Relaxed crystal structures

Ag3LuTe3 (R-3c), relaxed in r2SCAN+rVV10:
{"group": "R-3c", "cell": {"a": 8.103, "c": 19.639}, "sites": [["Lu", "6b", 0, 0, 0], ["Te", "18e", 0.3934, 0, 0.25], ["Ag", "18e", 0.7909, 0, 0.25]]}

NaAuTe (R-3c), relaxed in r2SCAN+rVV10:
{"group": "R-3c", "cell": {"a": 14.604, "c": 8.33}, "sites": [["Na", "18e", 0.4356, 0, 0.25], ["Te", "18e", 0.2062, 0, 0.25], ["Au", "18e", 0.8802, 0, 0.25]]}

CsAuTe (R-3c), relaxed in r2SCAN+rVV10:
{"group": "R-3c", "cell": {"a": 8.532, "c": 33.344}, "sites": [["Cs", "6b", 0, 0, 0], ["Cs", "12c", 0, 0, 0.1598], ["Te", "18e", 0.3481, 0, 0.25], ["Au", "18e", 0.765, 0, 0.25]]}

KAuTe (P63/mmc), relaxed in PBE+D3:
{"group": "P6_3/mmc", "cell": {"a": 4.71, "c": 9.478}, "sites": [["K", "2a", 0, 0, 0], ["Au", "2c", "1/3", "2/3", 0.25], ["Te", "2d", "1/3", "2/3", 0.75]]}

CsRb2Au3Te3 (R-3c), relaxed in r2SCAN+rVV10:
{"group": "R-3c", "cell": {"a": 8.486, "c": 31.777}, "sites": [["Cs", "6b", 0, 0, 0], ["Rb", "12c", 0, 0, 0.1595], ["Te", "18e", 0.3493, 0, 0.25], ["Au", "18e", 0.764, 0, 0.25]]}

KNa2Au3Te3 (R-3c), relaxed in r2SCAN:
{"group": "R-3c", "cell": {"a": 8.253, "c": 27.532}, "sites": [["K", "6b", 0, 0, 0], ["Na", "12c", 0, 0, 0.1617], ["Te", "18e", 0.3602, 0, 0.25], ["Au", "18e", 0.758, 0, 0.25]]}

KTl2Au3Te3 (R-3c), relaxed in r2SCAN:
{"group": "R-3c", "cell": {"a": 8.136, "c": 28.987}, "sites": [["K", "6b", 0, 0, 0], ["Tl", "12c", 0, 0, 0.1708], ["Te", "18e", 0.3465, 0, 0.25], ["Au", "18e", 0.6877, 0, 0.25]]}

CsTl2Au3Te3 (R-3c), no spin, relaxed in r2SCAN+rVV10:
{"group": "R-3c", "cell": {"a": 8.272, "c": 30.032}, "sites": [["Cs", "6b", 0, 0, 0], ["Tl", "12c", 0, 0, 0.1684], ["Te", "18e", 0.3565, 0, 0.25], ["Au", "18e", 0.745, 0, 0.25]]}

Na2TlAu3Te3 (R-3c), no spin, relaxed in r2SCAN+rVV10:
{"group": "R-3c", "cell": {"a": 8.083, "c": 25.932}, "sites": [["Tl", "6b", 0, 0, 0], ["Na", "12c", 0, 0, 0.164], ["Te", "18e", 0.3201, 0, 0.25], ["Au", "18e", 0.6514, 0, 0.25]]}

RbNa2Au3Te3 (R-3c), relaxed in r2SCAN:
{"group": "R-3c", "cell": {"a": 8.364, "c": 28.214}, "sites": [["Rb", "6b", 0, 0, 0], ["Na", "12c", 0, 0, 0.1607], ["Te", "18e", 0.3564, 0, 0.25], ["Au", "18e", 0.7681, 0, 0.25]]}

KNa2Au3Te3 (R-3c), relaxed in r2SCAN+rVV10:
{"group": "R-3c", "cell": {"a": 8.086, "c": 26.167}, "sites": [["K", "6b", 0, 0, 0], ["Na", "12c", 0, 0, 0.1668], ["Te", "18e", 0.3313, 0, 0.25], ["Au", "18e", 0.6663, 0, 0.25]]}
